Relaxed surfaces of Cs2Ga2B2O7 (P21/c)

Miller indices refer to the conventional cell with roughly a = 8.8 Å, b = 8.1 Å, c = 12.2 Å, beta = 103.5°. A slab's termination, or an adsorbate's site, needn't be the most stable one. Unless it was free, the lattice is the bulk crystal's, which may come from another functional.

A (013) slab (40 B, 40 Cs, 40 Ga and 140 O atoms), relaxed in r2SCAN with the first 66 atoms held:
260
Lattice="8.8317 0 0 -2.8686 26.9947 0 0 0 36.2265" pbc="T T F"
O 0.616 2.158 15.904
O 3.989 7.675 15.865
B 1.78 26.715 15.876
O 5.365 5.066 16
O 2.555 20.706 16.093
Cs 4.598 24.411 16.117
Ga 0.445 11.103 16.287
Ga -0.163 3.737 16.487
O -0.837 9.81 16.5
B 4.448 15.698 16.523
Cs 1.752 17.773 16.529
O 6.868 3.345 16.559
O 5.434 16.652 16.651
Cs -0.092 22.405 16.8
O 2.034 10.372 16.895
O 4.421 10.413 16.939
B 3.215 11.078 16.924
O 3.261 12.446 16.883
Ga -1.598 16.355 16.918
O 1.826 25.844 16.932
B -0.12 13.888 17.245
O -1.327 14.553 17.23
O -1.6 26.117 17.237
Ga 4.692 8.611 17.252
O -0.166 12.52 17.286
O 1.06 14.594 17.274
Cs 3.186 2.561 17.37
O 6.492 8.314 17.518
Cs 1.343 7.193 17.64
B 7.478 9.268 17.646
O 5.058 21.621 17.611
O 3.931 15.156 17.67
Ga 3.258 21.229 17.682
Ga 2.649 13.863 17.883
Cs 7.328 0.555 18.053
O 0.54 4.26 18.076
O 6.561 19.9 18.169
O -0.895 17.291 18.305
O 2.479 22.808 18.265
B -1.554 25.246 18.293
B 6.044 21.138 18.444
Ga 1.215 25.765 18.665
Cs 6.033 5.424 18.807
O 6.071 24.827 18.81
O 3.913 8.104 18.857
O -0.819 9.606 18.868
Cs 5.894 12.286 18.918
O 0.6 19.868 18.856
O 2.987 19.878 18.915
O -0.374 24.837 18.869
Ga -0.989 18.939 19.061
B 3.014 23.567 19.281
O 3.989 0.419 19.42
B 1.78 19.459 19.432
O -2.253 21.897 19.46
O 2.555 13.45 19.649
O 2.497 24.805 19.556
Cs 4.598 17.155 19.672
Ga 0.445 3.847 19.842
Ga 5.8 23.476 20.043
O 7.995 2.554 20.055
B 4.448 8.442 20.079
Cs 1.752 10.517 20.085
O 4 23.083 20.114
O 5.434 9.396 20.207
Cs -0.092 15.149 20.355
Cs 7.556 6.932 8.294
Cs 3.78 5.761 8.995
O 6.128 4.402 9.094
O 5.077 8.221 9.11
O -0.347 4.169 9.186
O -0.474 24.27 9.204
B 7.162 3.724 9.514
Cs 2.693 9.942 9.65
O 3.174 26.963 9.811
O 1.67 2.042 10.076
O 4.536 25.047 10.07
Ga 0.533 25.464 10.137
B 3.29 25.654 10.062
B 2.908 1.456 10.237
Ga 0.964 3.671 10.249
O -2.193 22.889 10.159
O 4.039 2.183 10.254
B -1.171 23.777 10.26
O 2.199 24.83 10.34
O 7.149 2.631 10.421
Cs 1.47 21.389 10.389
O 2.829 0.092 10.498
Ga 5.812 8.779 10.622
O 7.663 8.992 10.55
O 2.589 13.107 10.557
Ga 5.693 1.539 10.734
Cs 1.503 16.054 10.667
Ga 5.085 23.528 10.803
O 0.301 7.231 11.085
O 0.411 19.036 11.119
B -0.163 8.523 11.33
O 5.129 10.406 11.252
Cs 6.298 19.308 11.382
O 1.643 4.669 11.529
O -0.73 24.297 11.517
Cs 8.783 0.187 11.597
O 0.618 12.106 11.566
B 1.918 12.484 11.616
O 3.232 7.257 11.682
O 4.033 22.321 11.696
Ga 4.023 13.38 11.799
O 5.654 12.639 11.938
O 5.575 7.524 12.034
B 5.906 11.281 11.963
Ga 1.631 6.452 12.06
O 0.463 9.265 12.315
O 3.922 15.108 12.299
B 4.395 6.931 12.354
O 5.58 1.007 12.489
Cs 7.106 4.844 12.559
O 2.731 12.341 12.737
O 6.881 10.833 12.828
Ga -0.124 10.974 12.826
Ga 0.467 18.529 12.818
O 5.514 23.753 12.765
B 4.513 22.725 12.927
O -0.862 17.234 12.99
Ga -1.451 23.661 13.181
Cs 2.844 2.696 13.339
O 4.385 5.965 13.348
O 3.265 19.77 13.254
Cs 1.961 24.954 13.318
O 2.044 17.697 13.394
O 4.444 17.762 13.416
B 3.226 18.391 13.356
O -1.199 21.866 13.352
Ga 4.705 15.951 13.696
B 0.001 21.242 13.663
O 1.163 21.997 13.689
O 1.25 6.51 13.849
Cs 3.1 9.666 13.827
O 6.494 15.657 13.985
O 0.002 19.926 14.009
Ga 6.162 1.514 14.12
O 7.948 1.933 14.05
B -1.351 16.603 14.102
O 4.041 22.378 14.121
Cs 1.245 14.414 14.24
Ga 2.661 21.091 14.336
Cs 7.265 7.99 14.45
O 0.423 11.447 14.505
O 0.566 0.165 14.593
O -0.935 24.585 14.633
O 5.346 3.059 14.727
B 1.256 5.54 14.813
B 0.082 1.421 14.877
Ga 4.023 6.014 15.141
Cs 6.017 12.723 15.096
O 0.038 5.068 15.241
O 3.464 0.1 15.287
O 3.918 15.383 15.292
O -0.798 16.899 15.337
Cs 5.982 19.51 15.312
O 5.85 0.146 15.352
O 2.42 5.1 15.417
Ga -1.02 26.216 15.481
B 5.882 3.831 15.735
O 2.027 3.057 20.419
O 3.259 5.121 20.443
B 3.208 3.759 20.548
Ga 7.239 9.12 20.479
O 1.842 18.56 20.459
O 4.388 3.078 20.747
O 7.603 7.318 20.811
O -1.499 18.968 20.813
Cs 0.268 22.305 20.843
Cs 1.131 0.002 20.89
Ga 4.667 1.262 20.883
O -0.145 5.24 20.87
B -0.051 6.612 20.899
O 6.475 1.058 21.079
O 1.153 7.254 21.08
O 5.014 14.371 21.108
B 7.428 2.053 21.197
O 3.985 7.886 21.24
Ga 3.21 14.036 21.257
Ga 2.8 6.54 21.524
Cs 4.696 20.244 21.61
O 6.456 12.617 21.711
O -2.419 23.97 21.662
O -0.902 10.109 21.819
O 2.483 15.661 21.808
B -1.505 18.051 21.843
B 6.006 13.9 21.94
Ga 1.277 18.49 22.193
O 0.56 12.719 22.328
O 6.118 17.568 22.251
O 7.91 2.458 22.411
O 2.93 12.716 22.531
O -0.338 17.664 22.466
O 3.926 0.704 22.587
Ga -1.001 11.773 22.579
Cs 3.288 24.947 22.561
Cs 6.095 5.076 22.657
O 1.195 20.234 22.818
B 1.704 12.21 22.912
O 6.617 14.671 22.883
B 3.047 16.371 22.853
Cs 4.579 10.303 23.022
O 3.13 6.004 23.248
O 2.54 17.619 23.18
Ga -2.494 23.478 23.438
Cs 1.741 3.298 23.509
O 0.343 24.903 23.49
O 4.058 15.87 23.618
Ga 5.902 16.253 23.578
B 4.493 1.175 23.807
Cs 0.262 8.321 23.825
O 1.639 11.126 23.761
O 4.896 22.388 23.763
B 0.285 23.561 23.847
O 1.074 0.203 23.886
O 5.454 2.107 23.906
Ga 2.058 21.298 23.919
O -0.834 22.82 23.889
Ga 7.29 1.762 24.012
O 1.533 22.995 24.016
Ga -0.137 26.529 23.954
B 5.924 26.371 24.157
O 4.693 26.965 24.152
O 7.286 11.686 24.336
O 6.08 25.051 24.361
Cs 0.237 15.097 24.634
B 4.811 21.313 24.671
O 3.471 20.802 24.832
O 3.857 0.63 24.903
Ga 3.455 6.683 24.883
O 2.996 8.434 25.117
O 0.518 5.553 25.233
O 6.477 16.698 25.187
O 5.784 20.661 25.249
O 8.108 2.656 25.33
O 5.329 6.792 25.349
B 7.425 10.704 25.268
Cs -0.842 19.1 25.258
O 6.337 9.832 25.397
Cs 4.441 13.49 25.438
Ga 1.313 11.472 25.617
Cs 4.131 18.132 25.914
O -0.289 10.508 26.014
O 1.683 13.139 25.951
Ga 8.229 4.246 26.096
B 1.446 5.227 26.224
O 2.768 5.578 26.189
O 6.516 4.895 26.287
B 6.258 6.219 26.262
B 3.182 9.205 26.268
Ga 5.72 8.493 26.381
O 2.393 10.244 26.551
Cs 4.224 2.958 26.889
O 6.846 7.177 27.054
O 0.919 4.402 27.204
O 4.166 8.836 27.184
Cs 0.58 8.432 28.033
